Relaxed surfaces of Al6NiPt3 (P3m1)

Miller indices refer to the conventional cell with roughly a = 4.2 Å, c = 10.2 Å. A slab's termination, or an adsorbate's site, needn't be the most stable one. Unless it was free, the lattice is the bulk crystal's, which may come from another functional.

A (01-12) slab (24 Al, 4 Ni and 12 Pt atoms), relaxed in r2SCAN with the first 17 atoms held:
40
Lattice="4.1667 0 0 0 12.5189 0 0 0 24.9748" pbc="T T F"
Al 2.083 3.259 10.151
Pt 0 4.793 10.54
Pt 2.083 11.143 10.477
Al 0 0.031 10.956
Al 2.083 6.193 11.025
Ni 2.083 1.28 11.547
Pt 0 7.596 11.507
Al 2.083 9.091 11.924
Al 0 2.77 11.968
Al 2.083 11.729 13.007
Al 0 5.339 13.099
Pt 0 0.704 13.425
Pt 2.083 6.873 13.489
Al 2.083 2.111 13.905
Al 0 8.273 13.974
Ni 0 3.36 14.496
Pt 2.083 9.677 14.455
Al 2.083 7.764 7.432
Al 0 1.367 7.516
Pt 2.083 2.771 7.702
Pt 0 9.157 7.68
Al 0 4.221 7.894
Al 2.083 10.588 7.923
Pt 2.083 5.545 8.548
Ni 0 11.761 8.637
Al 2.083 0.669 9.026
Al 0 6.984 8.976
Al 0 9.679 10.104
Al 2.083 4.818 14.873
Al 0 11.14 14.851
Al 0 1.309 15.944
Al 2.083 7.459 16.031
Pt 2.083 2.755 16.363
Pt 0 8.92 16.446
Al 0 4.019 17.002
Al 2.083 10.233 17.11
Ni 2.083 5.354 17.204
Pt 0 11.7 17.284
Al 2.083 0.556 17.519
Al 0 6.635 17.452

A (0001) slab (12 Al, 2 Ni and 6 Pt atoms), relaxed in r2SCAN with the first 10 atoms held:
20
Lattice="4.1667 0 0 -2.0834 3.6085 0 0 0 33.1473" pbc="T T F"
Al 0 2.406 12.065
Pt 2.083 1.203 13.094
Al 0 0 13.958
Pt 0 2.406 14.827
Al 2.083 1.203 15.808
Al 0 2.406 17.339
Pt 2.083 1.203 18.319
Al 0 0 19.192
Ni 0 2.406 19.872
Al 2.083 1.203 20.847
Al 0 2.406 7.218
Pt 2.083 1.203 8.059
Al 0 0 8.919
Ni 0 2.406 9.678
Al 2.083 1.203 10.588
Al 0 2.406 22.328
Pt 2.083 1.203 23.302
Al 0 0 24.258
Pt 0 2.406 25.096
Al 2.083 1.203 25.944

A (01-11) slab (24 Al, 4 Ni and 12 Pt atoms), relaxed in r2SCAN with the first 14 atoms held:
40
Lattice="4.1667 0 0 -2.0834 10.8471 0 0 0 27.7294" pbc="T T F"
Al 2.083 3.597 12.129
Al 0 7.147 12.152
Al 2.083 10.736 12.161
Pt 2.083 1.213 12.97
Pt 2.083 8.367 12.997
Al 0 2.437 13.813
Al 0 9.692 13.805
Al 2.083 5.762 13.916
Ni 2.083 3.478 14.722
Pt 0 7.133 14.708
Al 0 4.798 15.532
Al 2.083 1.089 15.564
Al 2.083 8.348 15.555
Pt 0 2.413 16.373
Al 2.083 3.5 7.579
Pt 0 4.762 8.046
Ni 2.084 1.173 8.184
Al 2.084 6.129 8.608
Al 0 2.32 8.702
Al 0 9.573 8.942
Pt 0 7.185 9.591
Pt 2.083 10.827 9.571
Al 2.084 8.471 10.416
Al 2.083 1.251 10.471
Al 0 4.568 10.545
Ni 0 2.297 11.343
Pt 2.083 5.933 11.303
Pt 0 9.577 16.402
Al 0 0.021 17.177
Al 2.083 3.631 17.208
Al 0 7.018 17.313
Ni 0 4.705 18.078
Pt 2.083 8.352 18.129
Al 2.083 5.99 18.747
Al -0.001 2.301 18.906
Al 0 9.436 19.109
Pt 2.083 3.675 19.746
Pt 2.083 10.796 19.692
Al 2.083 1.205 20.309
Al 0 4.488 20.616

A (10-10) slab (18 Al, 3 Ni and 9 Pt atoms), relaxed in r2SCAN with the first 10 atoms held:
30
Lattice="4.1667 0 0 0 10.2293 0 0 0 23.8427" pbc="T T F"
Ni 0 0.717 10.719
Al 0 3.14 10.719
Pt 0 5.902 10.719
Al 0 8.414 10.719
Al 2.083 1.693 11.921
Pt 2.083 4.169 11.921
Al 2.083 6.883 11.921
Pt 2.083 9.394 11.921
Al 0 0.038 13.124
Al 0 5.033 13.124
Al 2.083 3.145 7.343
Pt 2.083 5.914 7.252
Al 2.083 8.4 7.326
Ni 2.083 0.725 7.356
Al 0 1.651 8.248
Al 0 6.832 8.225
Pt 0 4.147 8.303
Pt 0 9.368 8.312
Al 2.083 5.057 9.524
Al 2.083 0.051 9.559
Ni 2.083 0.76 14.312
Al 2.083 3.183 14.28
Al 2.083 8.435 14.278
Pt 2.083 5.934 14.355
Al 0 1.765 15.385
Al 0 6.943 15.427
Pt 0 4.253 15.609
Pt 0 9.459 15.56
Al 2.083 9.953 16.634
Al 2.083 4.629 16.733

A (11-20) slab (30 Al, 5 Ni and 15 Pt atoms), relaxed in r2SCAN:
50
Lattice="7.217 0 0 0 10.2293 0 0 0 22.5535" pbc="T T F"
Al 0.015 0.015 7.136
Al 7.215 5.032 7.053
Al 4.744 6.878 7.118
Al 2.471 8.409 7.131
Al 4.715 1.707 7.178
Al 2.461 3.163 7.153
Pt 4.823 4.211 7.163
Pt 2.384 5.874 7.151
Pt 4.814 9.416 7.206
Ni 2.403 0.694 7.258
Al 1.211 6.865 9.148
Al 3.615 0.04 9.221
Ni 6.035 0.731 9.242
Al 1.202 1.688 9.173
Al 6.009 3.155 9.152
Pt 1.177 4.158 9.23
Al 3.604 5.037 9.175
Pt 6.031 5.921 9.223
Al 6.019 8.414 9.169
Pt 1.2 9.365 9.244
Al 0.005 0.035 11.277
Ni 2.413 0.722 11.277
Al 4.843 1.707 11.277
Al 2.398 3.131 11.277
Pt 4.797 4.169 11.277
Al 7.212 5.038 11.277
Pt 2.421 5.901 11.277
Al 4.825 6.888 11.277
Al 2.404 8.389 11.277
Pt 4.811 9.389 11.277
Al 3.615 0.04 13.333
Ni 6.035 0.731 13.311
Pt 1.177 4.158 13.323
Pt 6.031 5.921 13.33
Pt 1.2 9.365 13.31
Al 1.202 1.688 13.381
Al 6.009 3.155 13.401
Al 3.604 5.037 13.379
Al 1.211 6.865 13.406
Al 6.019 8.414 13.385
Ni 2.403 0.694 15.295
Pt 4.814 9.416 15.347
Al 0.015 0.015 15.417
Al 4.715 1.707 15.376
Al 2.461 3.163 15.401
Pt 4.823 4.211 15.39
Pt 2.384 5.874 15.402
Al 4.744 6.878 15.436
Al 2.471 8.409 15.423
Al 7.215 5.032 15.501
